Relaxed crystal structures

ZrMn2 (P63/mmc), relaxed in BEEF-vdW:
{"group": "P6_3/mmc", "cell": {"a": 4.988, "c": 8.264}, "sites": [["Zr", "4f", "1/3", "2/3", 0.0629], ["Mn", "2a", 0, 0, 0], ["Mn", "6h", 0.8313, 0.6626, 0.25]]}
